Relaxed surfaces of Zr8C2N3 (C2/m)

Miller indices refer to the conventional cell with roughly a = 10.8 Å, b = 6.6 Å, c = 5.7 Å, beta = 91.4°. A slab's termination, or an adsorbate's site, needn't be the most stable one. Unless it was free, the lattice is the bulk crystal's, which may come from another functional.

A (310) slab (6 C, 9 N and 24 Zr atoms), relaxed in r2SCAN:
39
Lattice="5.6343 0 0 0.1321 11.2323 0 0 0 25.2613" pbc="T T F"
Zr 1.15 0.913 7.769
Zr 3.883 10.735 8.499
N 2.894 1.545 8.753
Zr 1.1 9.252 9.1
Zr 1.869 3.573 9.179
N 0.191 11.221 9.384
Zr 4.807 2.086 9.922
Zr 3.836 7.763 9.935
C 5.639 4.187 10.089
N 2.977 9.781 10.259
Zr 1.875 0.637 10.662
Zr 1.068 6.19 10.755
C 0.134 8.247 10.85
Zr 4.908 10.42 11.422
Zr 3.902 4.835 11.505
N 2.959 6.884 11.822
C 0.07 1.295 11.89
Zr 1.986 8.929 12.128
Zr 1.034 3.362 12.279
N 0.132 5.457 12.631
Zr 4.865 7.551 12.983
Zr 3.912 1.984 13.133
N 2.94 4.029 13.44
C 0.194 9.618 13.371
Zr 0.991 0.493 13.84
Zr 1.997 6.078 13.757
C 0.13 2.666 14.411
Zr 4.83 4.723 14.506
Zr 4.024 10.276 14.599
N 2.921 1.133 15.002
C 0.259 6.726 15.173
Zr 2.063 3.15 15.326
Zr 1.091 8.827 15.339
N 0.205 10.924 15.878
Zr 4.03 7.34 16.082
Zr 4.799 1.661 16.161
N 3.005 9.368 16.508
Zr 2.016 0.178 16.763
Zr 4.749 10 17.492

A (310) slab with H added as an adsorbate (6 C, 1 H, 9 N and 24 Zr atoms), relaxed in r2SCAN with the first 26 atoms held:
40
Lattice="5.6343 0 0 0.1321 11.2323 0 0 0 25.2613" pbc="T T F"
Zr 1.15 0.913 6.519
Zr 3.883 10.735 7.249
N 2.894 1.545 7.503
Zr 1.1 9.252 7.85
Zr 1.869 3.573 7.929
N 0.191 11.221 8.134
Zr 4.807 2.086 8.672
Zr 3.836 7.763 8.685
C 5.639 4.187 8.839
N 2.977 9.781 9.009
Zr 1.875 0.637 9.412
Zr 1.068 6.19 9.505
C 0.134 8.247 9.6
Zr 4.908 10.42 10.172
Zr 3.902 4.835 10.255
C 0.07 1.295 10.64
N 2.959 6.884 10.572
Zr 1.986 8.929 10.878
Zr 1.034 3.362 11.029
N 0.132 5.457 11.381
Zr 4.865 7.551 11.733
Zr 3.912 1.984 11.883
C 0.194 9.618 12.121
N 2.94 4.029 12.19
Zr 1.997 6.078 12.507
Zr 0.991 0.493 12.59
C 0.131 2.671 13.148
Zr 4.824 4.72 13.257
Zr 4.023 10.282 13.355
N 2.912 1.141 13.759
C 0.257 6.732 13.921
Zr 2.059 3.137 14.086
Zr 1.095 8.836 14.092
N 0.212 10.924 14.639
Zr 4.029 7.339 14.827
Zr 4.826 1.664 14.896
N 3.011 9.363 15.279
Zr 2.022 0.193 15.516
H 1.115 2.109 15.749
Zr 4.735 9.998 16.257

A (310) slab with H added as an adsorbate (6 C, 1 H, 9 N and 24 Zr atoms), relaxed in r2SCAN with the first 26 atoms held:
40
Lattice="5.6343 0 0 0.1321 11.2323 0 0 0 25.2613" pbc="T T F"
Zr 1.15 0.913 6.519
Zr 3.883 10.735 7.249
N 2.894 1.545 7.503
Zr 1.1 9.252 7.85
Zr 1.869 3.573 7.929
N 0.191 11.221 8.134
Zr 4.807 2.086 8.672
Zr 3.836 7.763 8.685
C 5.639 4.187 8.839
N 2.977 9.781 9.009
Zr 1.875 0.637 9.412
Zr 1.068 6.19 9.505
C 0.134 8.247 9.6
Zr 4.908 10.42 10.172
Zr 3.902 4.835 10.255
C 0.07 1.295 10.64
N 2.959 6.884 10.572
Zr 1.986 8.929 10.878
Zr 1.034 3.362 11.029
N 0.132 5.457 11.381
Zr 4.865 7.551 11.733
Zr 3.912 1.984 11.883
C 0.194 9.618 12.121
N 2.94 4.029 12.19
Zr 1.997 6.078 12.507
Zr 0.991 0.493 12.59
C 0.128 2.66 13.166
Zr 4.832 4.726 13.26
Zr 4.019 10.278 13.361
N 2.92 1.132 13.757
C 0.255 6.724 13.916
Zr 2.061 3.143 14.073
Zr 1.1 8.809 14.072
N 0.208 10.943 14.617
Zr 4.751 1.671 14.891
Zr 4.029 7.369 14.851
N 3.016 9.344 15.232
Zr 2.006 0.081 15.605
Zr 4.875 10.032 16.252
H 0.978 10.716 17.21

A (310) slab with Cl added as an adsorbate (6 C, 1 Cl, 9 N and 24 Zr atoms), relaxed in r2SCAN with the first 26 atoms held:
40
Lattice="5.6343 0 0 0.1321 11.2323 0 0 0 25.2613" pbc="T T F"
Zr 1.15 0.913 6.519
Zr 3.883 10.735 7.249
N 2.894 1.545 7.503
Zr 1.1 9.252 7.85
Zr 1.869 3.573 7.929
N 0.191 11.221 8.134
Zr 4.807 2.086 8.672
Zr 3.836 7.763 8.685
C 5.639 4.187 8.839
N 2.977 9.781 9.009
Zr 1.875 0.637 9.412
Zr 1.068 6.19 9.505
C 0.134 8.247 9.6
Zr 4.908 10.42 10.172
Zr 3.902 4.835 10.255
C 0.07 1.295 10.64
N 2.959 6.884 10.572
Zr 1.986 8.929 10.878
Zr 1.034 3.362 11.029
N 0.132 5.457 11.381
Zr 4.865 7.551 11.733
Zr 3.912 1.984 11.883
C 0.194 9.618 12.121
N 2.94 4.029 12.19
Zr 1.997 6.078 12.507
Zr 0.991 0.493 12.59
C 0.128 2.66 13.161
Zr 4.832 4.725 13.258
Zr 4.018 10.275 13.356
N 2.92 1.123 13.749
C 0.257 6.725 13.917
Zr 2.063 3.142 14.075
Zr 1.1 8.818 14.076
N 0.207 10.941 14.649
Zr 4.023 7.358 14.838
Zr 4.751 1.683 14.885
N 3.001 9.356 15.228
Zr 2.02 0.132 15.594
Zr 4.813 10.013 16.246
Cl 1.019 10.766 17.902

A (310) slab with Cl added as an adsorbate (6 C, 1 Cl, 9 N and 24 Zr atoms), relaxed in r2SCAN with the first 26 atoms held:
40
Lattice="5.6343 0 0 0.1321 11.2323 0 0 0 25.2613" pbc="T T F"
Zr 1.15 0.913 6.519
Zr 3.883 10.735 7.249
N 2.894 1.545 7.503
Zr 1.1 9.252 7.85
Zr 1.869 3.573 7.929
N 0.191 11.221 8.134
Zr 4.807 2.086 8.672
Zr 3.836 7.763 8.685
C 5.639 4.187 8.839
N 2.977 9.781 9.009
Zr 1.875 0.637 9.412
Zr 1.068 6.19 9.505
C 0.134 8.247 9.6
Zr 4.908 10.42 10.172
Zr 3.902 4.835 10.255
C 0.07 1.295 10.64
N 2.959 6.884 10.572
Zr 1.986 8.929 10.878
Zr 1.034 3.362 11.029
N 0.132 5.457 11.381
Zr 4.865 7.551 11.733
Zr 3.912 1.984 11.883
C 0.194 9.618 12.121
N 2.94 4.029 12.19
Zr 1.997 6.078 12.507
Zr 0.991 0.493 12.59
C 0.137 2.659 13.162
Zr 4.827 4.72 13.252
Zr 4.024 10.277 13.344
N 2.902 1.141 13.784
C 0.242 6.725 13.915
Zr 2.08 3.169 14.067
Zr 1.09 8.822 14.087
N 0.208 10.926 14.655
Zr 4.004 7.331 14.819
Zr 4.806 1.668 14.878
N 3.007 9.342 15.249
Zr 2.044 0.122 15.529
Zr 4.736 9.957 16.251
Cl 1.122 2.492 16.496

A (310) slab with O added as an adsorbate (6 C, 9 N, 1 O and 24 Zr atoms), relaxed in r2SCAN with the first 26 atoms held:
40
Lattice="5.6343 0 0 0.1321 11.2323 0 0 0 25.2613" pbc="T T F"
Zr 1.15 0.913 6.519
Zr 3.883 10.735 7.249
N 2.894 1.545 7.503
Zr 1.1 9.252 7.85
Zr 1.869 3.573 7.929
N 0.191 11.221 8.134
Zr 4.807 2.086 8.672
Zr 3.836 7.763 8.685
C 5.639 4.187 8.839
N 2.977 9.781 9.009
Zr 1.875 0.637 9.412
Zr 1.068 6.19 9.505
C 0.134 8.247 9.6
Zr 4.908 10.42 10.172
Zr 3.902 4.835 10.255
C 0.07 1.295 10.64
N 2.959 6.884 10.572
Zr 1.986 8.929 10.878
Zr 1.034 3.362 11.029
N 0.132 5.457 11.381
Zr 4.865 7.551 11.733
Zr 3.912 1.984 11.883
C 0.194 9.618 12.121
N 2.94 4.029 12.19
Zr 1.997 6.078 12.507
Zr 0.991 0.493 12.59
C 0.144 2.666 13.136
Zr 4.809 4.719 13.243
Zr 4.035 10.301 13.354
N 2.907 1.159 13.784
C 0.246 6.734 13.916
Zr 1.105 8.839 14.087
Zr 2.048 3.128 14.163
N 0.21 10.938 14.658
Zr 4.018 7.338 14.815
Zr 4.952 1.737 14.939
N 3.02 9.387 15.261
Zr 2.025 0.281 15.515
O 1.134 2.191 15.885
Zr 4.699 9.981 16.254

A (310) slab with O added as an adsorbate (6 C, 9 N, 1 O and 24 Zr atoms), relaxed in r2SCAN with the first 26 atoms held:
40
Lattice="5.6343 0 0 0.1321 11.2323 0 0 0 25.2613" pbc="T T F"
Zr 1.15 0.913 6.519
Zr 3.883 10.735 7.249
N 2.894 1.545 7.503
Zr 1.1 9.252 7.85
Zr 1.869 3.573 7.929
N 0.191 11.221 8.134
Zr 4.807 2.086 8.672
Zr 3.836 7.763 8.685
C 5.639 4.187 8.839
N 2.977 9.781 9.009
Zr 1.875 0.637 9.412
Zr 1.068 6.19 9.505
C 0.134 8.247 9.6
Zr 4.908 10.42 10.172
Zr 3.902 4.835 10.255
C 0.07 1.295 10.64
N 2.959 6.884 10.572
Zr 1.986 8.929 10.878
Zr 1.034 3.362 11.029
N 0.132 5.457 11.381
Zr 4.865 7.551 11.733
Zr 3.912 1.984 11.883
C 0.194 9.618 12.121
N 2.94 4.029 12.19
Zr 1.997 6.078 12.507
Zr 0.991 0.493 12.59
C 0.15 2.688 13.185
Zr 4.813 4.747 13.287
Zr 4.012 10.306 13.332
N 2.921 1.151 13.748
C 0.167 6.768 13.875
Zr 2.119 3.263 14.091
Zr 1.072 8.833 14.096
O 3.086 5.347 14.486
N 0.203 10.928 14.633
Zr 3.906 7.282 14.775
Zr 4.809 1.649 14.894
N 3.01 9.365 15.236
Zr 2.031 0.214 15.502
Zr 4.727 10 16.234

A (310) slab with H added as an adsorbate (12 C, 1 H, 18 N and 48 Zr atoms), relaxed in r2SCAN with the first 40 atoms held:
79
Lattice="-11.2686 0 0 5.5022 -11.2323 0 0 0 25.2613" pbc="T T F"
Zr -4.617 -10.319 6.519
Zr 1.018 -10.319 6.519
Zr -7.518 -0.497 7.249
Zr -1.884 -0.497 7.249
N -2.873 -9.687 7.503
N 2.761 -9.687 7.503
Zr -4.667 -1.981 7.85
Zr 0.968 -1.981 7.85
Zr -3.897 -7.66 7.929
Zr 1.737 -7.66 7.929
N -11.209 -0.011 8.134
N -5.575 -0.011 8.134
Zr -6.594 -9.146 8.672
Zr -0.959 -9.146 8.672
Zr -7.565 -3.469 8.685
Zr -1.93 -3.469 8.685
C -5.761 -7.046 8.839
C -0.127 -7.046 8.839
N -8.424 -1.452 9.009
N -2.789 -1.452 9.009
Zr -3.892 -10.595 9.412
Zr 1.743 -10.595 9.412
Zr -4.698 -5.042 9.505
Zr 0.936 -5.042 9.505
C -5.632 -2.985 9.6
C 0.002 -2.985 9.6
Zr -6.493 -0.812 10.172
Zr -0.859 -0.812 10.172
Zr -7.499 -6.397 10.255
Zr -1.864 -6.397 10.255
C -5.696 -9.937 10.64
C -0.062 -9.937 10.64
N -8.442 -4.349 10.572
N -2.808 -4.349 10.572
Zr -9.414 -2.303 10.878
Zr -3.78 -2.303 10.878
Zr -4.733 -7.87 11.029
Zr 0.902 -7.87 11.029
N -5.634 -5.776 11.381
N 0 -5.776 11.381
Zr -6.534 -3.68 11.733
Zr -0.901 -3.68 11.734
Zr -1.854 -9.251 11.88
Zr 3.778 -9.245 11.884
C -5.573 -1.615 12.122
C 0.059 -1.614 12.123
N -2.826 -7.202 12.189
N 2.816 -7.194 12.182
Zr -3.771 -5.153 12.507
Zr 1.864 -5.158 12.507
Zr -4.771 -10.74 12.589
Zr 0.867 -10.747 12.577
C -0.003 -8.565 13.144
C -5.63 -8.566 13.159
Zr -6.57 -6.513 13.26
Zr -0.937 -6.509 13.252
Zr -7.374 -0.951 13.347
Zr -1.742 -0.957 13.356
N -2.851 -10.098 13.752
N 2.795 -10.09 13.761
C -5.507 -4.502 13.918
C 0.125 -4.503 13.925
Zr -3.694 -8.082 14.076
Zr 1.92 -8.095 14.081
Zr -4.669 -2.403 14.094
Zr 0.964 -2.403 14.088
N -5.559 -0.305 14.634
N 0.085 -0.314 14.634
Zr -7.371 -3.89 14.829
Zr -1.735 -3.9 14.836
Zr -0.949 -9.566 14.897
Zr 4.685 -9.577 14.904
N -8.402 -1.865 15.262
N -2.746 -1.874 15.279
Zr 1.884 -11.051 15.506
Zr -3.736 -11.042 15.515
H 0.988 -9.128 15.74
Zr -6.662 -1.243 16.243
Zr -1.02 -1.224 16.255

A (310) slab with H added as an adsorbate (12 C, 1 H, 18 N and 48 Zr atoms), relaxed in r2SCAN with the first 40 atoms held:
79
Lattice="-11.2686 0 0 5.5022 -11.2323 0 0 0 25.2613" pbc="T T F"
Zr -4.617 -10.319 6.519
Zr 1.018 -10.319 6.519
Zr -7.518 -0.497 7.249
Zr -1.884 -0.497 7.249
N -2.873 -9.687 7.503
N 2.761 -9.687 7.503
Zr -4.667 -1.981 7.85
Zr 0.968 -1.981 7.85
Zr -3.897 -7.66 7.929
Zr 1.737 -7.66 7.929
N -11.209 -0.011 8.134
N -5.575 -0.011 8.134
Zr -6.594 -9.146 8.672
Zr -0.959 -9.146 8.672
Zr -7.565 -3.469 8.685
Zr -1.93 -3.469 8.685
C -5.761 -7.046 8.839
C -0.127 -7.046 8.839
N -8.424 -1.452 9.009
N -2.789 -1.452 9.009
Zr -3.892 -10.595 9.412
Zr 1.743 -10.595 9.412
Zr -4.698 -5.042 9.505
Zr 0.936 -5.042 9.505
C -5.632 -2.985 9.6
C 0.002 -2.985 9.6
Zr -6.493 -0.812 10.172
Zr -0.859 -0.812 10.172
Zr -7.499 -6.397 10.255
Zr -1.864 -6.397 10.255
C -5.696 -9.937 10.64
C -0.062 -9.937 10.64
N -8.442 -4.349 10.572
N -2.808 -4.349 10.572
Zr -9.414 -2.303 10.878
Zr -3.78 -2.303 10.878
Zr -4.733 -7.87 11.029
Zr 0.902 -7.87 11.029
N -5.634 -5.776 11.381
N 0 -5.776 11.381
Zr -6.536 -3.679 11.731
Zr -0.902 -3.681 11.733
Zr -1.849 -9.244 11.879
Zr 3.781 -9.25 11.876
C -5.576 -1.614 12.121
C 0.064 -1.61 12.122
N -2.828 -7.205 12.197
N 2.807 -7.204 12.19
Zr -3.769 -5.158 12.507
Zr 1.861 -5.155 12.507
Zr -4.764 -10.743 12.6
Zr 0.864 -10.743 12.594
C -5.629 -8.57 13.152
C -0.006 -8.572 13.171
Zr -6.57 -6.51 13.253
Zr -0.934 -6.506 13.262
Zr -1.738 -0.963 13.356
Zr -7.383 -0.946 13.356
N -2.84 -10.094 13.759
N 2.793 -10.102 13.753
C -5.506 -4.506 13.915
C 0.121 -4.502 13.918
Zr -3.704 -8.095 14.08
Zr 1.931 -8.08 14.071
Zr -4.67 -2.408 14.088
Zr 0.972 -2.42 14.076
N -5.56 -0.313 14.632
N 0.081 -0.285 14.61
Zr -7.364 -3.9 14.835
Zr -0.985 -9.593 14.913
Zr 4.644 -9.545 14.888
Zr -1.738 -3.856 14.855
N -8.374 -1.876 15.237
N -2.763 -1.874 15.256
Zr 1.908 -11.082 15.518
Zr -3.78 -11.123 15.603
Zr -6.637 -1.246 16.246
Zr -0.898 -1.187 16.249
H -10.425 -0.509 17.208

A (310) slab with Cl added as an adsorbate (12 C, 1 Cl, 18 N and 48 Zr atoms), relaxed in r2SCAN with the first 40 atoms held:
79
Lattice="-11.2686 0 0 5.5022 -11.2323 0 0 0 25.2613" pbc="T T F"
Zr -4.617 -10.319 6.519
Zr 1.018 -10.319 6.519
Zr -7.518 -0.497 7.249
Zr -1.884 -0.497 7.249
N -2.873 -9.687 7.503
N 2.761 -9.687 7.503
Zr -4.667 -1.981 7.85
Zr 0.968 -1.981 7.85
Zr -3.897 -7.66 7.929
Zr 1.737 -7.66 7.929
N -11.209 -0.011 8.134
N -5.575 -0.011 8.134
Zr -6.594 -9.146 8.672
Zr -0.959 -9.146 8.672
Zr -7.565 -3.469 8.685
Zr -1.93 -3.469 8.685
C -5.761 -7.046 8.839
C -0.127 -7.046 8.839
N -8.424 -1.452 9.009
N -2.789 -1.452 9.009
Zr -3.892 -10.595 9.412
Zr 1.743 -10.595 9.412
Zr -4.698 -5.042 9.505
Zr 0.936 -5.042 9.505
C -5.632 -2.985 9.6
C 0.002 -2.985 9.6
Zr -6.493 -0.812 10.172
Zr -0.859 -0.812 10.172
Zr -7.499 -6.397 10.255
Zr -1.864 -6.397 10.255
C -5.696 -9.937 10.64
C -0.062 -9.937 10.64
N -8.442 -4.349 10.572
N -2.808 -4.349 10.572
Zr -9.414 -2.303 10.878
Zr -3.78 -2.303 10.878
Zr -4.733 -7.87 11.029
Zr 0.902 -7.87 11.029
N -5.634 -5.776 11.381
N 0 -5.776 11.381
Zr -6.535 -3.68 11.734
Zr -0.901 -3.679 11.732
Zr -1.856 -9.249 11.873
Zr 3.783 -9.247 11.88
C -5.57 -1.606 12.131
C 0.062 -1.614 12.117
N -2.828 -7.203 12.188
N 2.806 -7.205 12.194
Zr -3.774 -5.154 12.506
Zr 1.864 -5.159 12.506
Zr -4.77 -10.743 12.591
Zr 0.865 -10.74 12.602
C -5.64 -8.572 13.166
C 0.003 -8.569 13.151
Zr -6.57 -6.509 13.258
Zr -0.936 -6.51 13.254
Zr -1.744 -0.95 13.347
Zr -7.377 -0.961 13.361
N -2.843 -10.104 13.748
N 2.791 -10.099 13.758
C -5.516 -4.5 13.919
C 0.131 -4.508 13.916
Zr -3.704 -8.08 14.07
Zr 1.932 -8.093 14.081
Zr -4.664 -2.415 14.078
Zr 0.965 -2.407 14.089
N 0.067 -0.315 14.627
N -5.552 -0.287 14.651
Zr -7.384 -3.877 14.842
Zr -1.729 -3.889 14.831
Zr 4.655 -9.586 14.911
Zr -0.998 -9.537 14.882
N -2.751 -1.857 15.222
N -8.405 -1.88 15.265
Zr -3.739 -11.07 15.514
Zr 1.882 -11.086 15.595
Zr -6.584 -1.227 16.249
Zr -1.013 -1.233 16.245
Cl -4.726 -0.521 17.91

A (310) slab with Cl added as an adsorbate (12 C, 1 Cl, 18 N and 48 Zr atoms), relaxed in r2SCAN with the first 40 atoms held:
79
Lattice="-11.2686 0 0 5.5022 -11.2323 0 0 0 25.2613" pbc="T T F"
Zr -4.617 -10.319 6.519
Zr 1.018 -10.319 6.519
Zr -7.518 -0.497 7.249
Zr -1.884 -0.497 7.249
N -2.873 -9.687 7.503
N 2.761 -9.687 7.503
Zr -4.667 -1.981 7.85
Zr 0.968 -1.981 7.85
Zr -3.897 -7.66 7.929
Zr 1.737 -7.66 7.929
N -11.209 -0.011 8.134
N -5.575 -0.011 8.134
Zr -6.594 -9.146 8.672
Zr -0.959 -9.146 8.672
Zr -7.565 -3.469 8.685
Zr -1.93 -3.469 8.685
C -5.761 -7.046 8.839
C -0.127 -7.046 8.839
N -8.424 -1.452 9.009
N -2.789 -1.452 9.009
Zr -3.892 -10.595 9.412
Zr 1.743 -10.595 9.412
Zr -4.698 -5.042 9.505
Zr 0.936 -5.042 9.505
C -5.632 -2.985 9.6
C 0.002 -2.985 9.6
Zr -6.493 -0.812 10.172
Zr -0.859 -0.812 10.172
Zr -7.499 -6.397 10.255
Zr -1.864 -6.397 10.255
C -5.696 -9.937 10.64
C -0.062 -9.937 10.64
N -8.442 -4.349 10.572
N -2.808 -4.349 10.572
Zr -9.414 -2.303 10.878
Zr -3.78 -2.303 10.878
Zr -4.733 -7.87 11.029
Zr 0.902 -7.87 11.029
N -5.634 -5.776 11.381
N 0 -5.776 11.381
Zr -6.535 -3.681 11.73
Zr -0.901 -3.682 11.731
Zr 3.779 -9.251 11.886
Zr -1.851 -9.25 11.877
C -5.572 -1.609 12.13
C 0.058 -1.617 12.116
N -2.826 -7.202 12.186
N 2.821 -7.194 12.176
Zr -3.772 -5.151 12.507
Zr 1.862 -5.157 12.505
Zr -4.763 -10.741 12.585
Zr 0.864 -10.739 12.6
C -5.63 -8.571 13.154
C 0.006 -8.571 13.165
Zr -0.939 -6.508 13.248
Zr -6.566 -6.516 13.26
Zr -7.377 -0.954 13.348
Zr -1.735 -0.956 13.346
N -2.853 -10.102 13.743
N 2.788 -10.08 13.8
C -5.514 -4.503 13.917
C 0.118 -4.505 13.918
Zr -3.691 -8.079 14.071
Zr 1.943 -8.059 14.064
Zr -4.676 -2.41 14.096
Zr 0.962 -2.408 14.083
N 0.085 -0.321 14.622
N -5.56 -0.288 14.664
Zr -7.385 -3.907 14.827
Zr -1.746 -3.892 14.83
Zr -6.561 -9.579 14.899
Zr -0.987 -9.553 14.893
N -8.412 -1.881 15.257
N -2.742 -1.885 15.259
Zr 1.915 -11.121 15.525
Zr -3.738 -11.044 15.511
Zr -6.68 -1.286 16.235
Zr -0.997 -1.222 16.255
Cl 1.016 -8.749 16.494

A (310) slab with O added as an adsorbate (12 C, 18 N, 1 O and 48 Zr atoms), relaxed in r2SCAN with the first 40 atoms held:
79
Lattice="-11.2686 0 0 5.5022 -11.2323 0 0 0 25.2613" pbc="T T F"
Zr -4.617 -10.319 6.519
Zr 1.018 -10.319 6.519
Zr -7.518 -0.497 7.249
Zr -1.884 -0.497 7.249
N -2.873 -9.687 7.503
N 2.761 -9.687 7.503
Zr -4.667 -1.981 7.85
Zr 0.968 -1.981 7.85
Zr -3.897 -7.66 7.929
Zr 1.737 -7.66 7.929
N -11.209 -0.011 8.134
N -5.575 -0.011 8.134
Zr -6.594 -9.146 8.672
Zr -0.959 -9.146 8.672
Zr -7.565 -3.469 8.685
Zr -1.93 -3.469 8.685
C -5.761 -7.046 8.839
C -0.127 -7.046 8.839
N -8.424 -1.452 9.009
N -2.789 -1.452 9.009
Zr -3.892 -10.595 9.412
Zr 1.743 -10.595 9.412
Zr -4.698 -5.042 9.505
Zr 0.936 -5.042 9.505
C -5.632 -2.985 9.6
C 0.002 -2.985 9.6
Zr -6.493 -0.812 10.172
Zr -0.859 -0.812 10.172
Zr -7.499 -6.397 10.255
Zr -1.864 -6.397 10.255
C -5.696 -9.937 10.64
C -0.062 -9.937 10.64
N -8.442 -4.349 10.572
N -2.808 -4.349 10.572
Zr -9.414 -2.303 10.878
Zr -3.78 -2.303 10.878
Zr -4.733 -7.87 11.029
Zr 0.902 -7.87 11.029
N -5.634 -5.776 11.381
N 0 -5.776 11.381
Zr -6.536 -3.678 11.733
Zr -0.902 -3.683 11.732
Zr 3.781 -9.256 11.879
Zr -1.858 -9.243 11.888
C -5.574 -1.616 12.117
C 0.056 -1.621 12.129
N -2.815 -7.193 12.187
N 2.808 -7.203 12.19
Zr -3.774 -5.167 12.511
Zr 1.859 -5.148 12.509
Zr -4.77 -10.753 12.575
Zr 0.867 -10.74 12.583
C -5.628 -8.575 13.134
C 0.008 -8.562 13.15
Zr -6.578 -6.504 13.24
Zr -0.944 -6.522 13.263
Zr -1.737 -0.933 13.346
Zr -7.375 -0.957 13.353
N -2.854 -10.087 13.778
N 2.794 -10.088 13.759
C -5.522 -4.504 13.92
C 0.123 -4.497 13.918
Zr 1.955 -8.085 14.076
Zr -4.661 -2.402 14.078
Zr 0.963 -2.398 14.101
Zr -3.747 -8.11 14.163
N -5.553 -0.331 14.634
N 0.076 -0.281 14.646
Zr -7.374 -3.894 14.826
Zr -1.746 -3.904 14.83
Zr -0.901 -9.578 14.897
Zr -6.495 -9.496 14.943
N -2.783 -1.882 15.248
N -8.356 -1.844 15.272
Zr -3.766 -10.963 15.518
Zr 1.916 -11.034 15.502
O -4.635 -9.055 15.877
Zr -1.057 -1.29 16.224
Zr -6.669 -1.193 16.267

A (310) slab with O added as an adsorbate (12 C, 18 N, 1 O and 48 Zr atoms), relaxed in r2SCAN with the first 40 atoms held:
79
Lattice="-11.2686 0 0 5.5022 -11.2323 0 0 0 25.2613" pbc="T T F"
Zr -4.617 -10.319 6.519
Zr 1.018 -10.319 6.519
Zr -7.518 -0.497 7.249
Zr -1.884 -0.497 7.249
N -2.873 -9.687 7.503
N 2.761 -9.687 7.503
Zr -4.667 -1.981 7.85
Zr 0.968 -1.981 7.85
Zr -3.897 -7.66 7.929
Zr 1.737 -7.66 7.929
N -11.209 -0.011 8.134
N -5.575 -0.011 8.134
Zr -6.594 -9.146 8.672
Zr -0.959 -9.146 8.672
Zr -7.565 -3.469 8.685
Zr -1.93 -3.469 8.685
C -5.761 -7.046 8.839
C -0.127 -7.046 8.839
N -8.424 -1.452 9.009
N -2.789 -1.452 9.009
Zr -3.892 -10.595 9.412
Zr 1.743 -10.595 9.412
Zr -4.698 -5.042 9.505
Zr 0.936 -5.042 9.505
C -5.632 -2.985 9.6
C 0.002 -2.985 9.6
Zr -6.493 -0.812 10.172
Zr -0.859 -0.812 10.172
Zr -7.499 -6.397 10.255
Zr -1.864 -6.397 10.255
C -5.696 -9.937 10.64
C -0.062 -9.937 10.64
N -8.442 -4.349 10.572
N -2.808 -4.349 10.572
Zr -9.414 -2.303 10.878
Zr -3.78 -2.303 10.878
Zr -4.733 -7.87 11.029
Zr 0.902 -7.87 11.029
N -5.634 -5.776 11.381
N 0 -5.776 11.381
Zr -6.531 -3.684 11.731
Zr -0.909 -3.684 11.72
Zr -1.856 -9.26 11.884
Zr 3.79 -9.238 11.882
N -2.815 -7.244 12.119
C -5.573 -1.613 12.117
C 0.06 -1.614 12.134
N 2.807 -7.197 12.187
Zr -3.77 -5.173 12.547
Zr 1.844 -5.152 12.513
Zr -4.77 -10.72 12.601
Zr 0.865 -10.741 12.583
C -0.008 -8.569 13.161
C -5.606 -8.546 13.179
Zr -6.581 -6.506 13.253
Zr -0.941 -6.499 13.282
Zr -7.386 -0.962 13.339
Zr -1.744 -0.922 13.342
N -2.843 -10.093 13.742
N 2.793 -10.089 13.758
C -5.558 -4.479 13.89
C 0.064 -4.485 13.9
Zr 1.932 -8.083 14.063
Zr -3.642 -7.964 14.093
Zr -4.678 -2.402 14.079
Zr 0.94 -2.403 14.106
O -2.674 -5.915 14.475
N -5.556 -0.317 14.621
N 0.071 -0.291 14.647
Zr -1.856 -3.963 14.784
Zr -7.391 -3.88 14.821
Zr -0.965 -9.613 14.902
Zr 4.671 -9.54 14.903
N -2.743 -1.882 15.235
N -8.413 -1.846 15.256
Zr -3.738 -11.02 15.498
Zr 1.892 -11.046 15.517
Zr -6.656 -1.233 16.238
Zr -1.037 -1.233 16.237
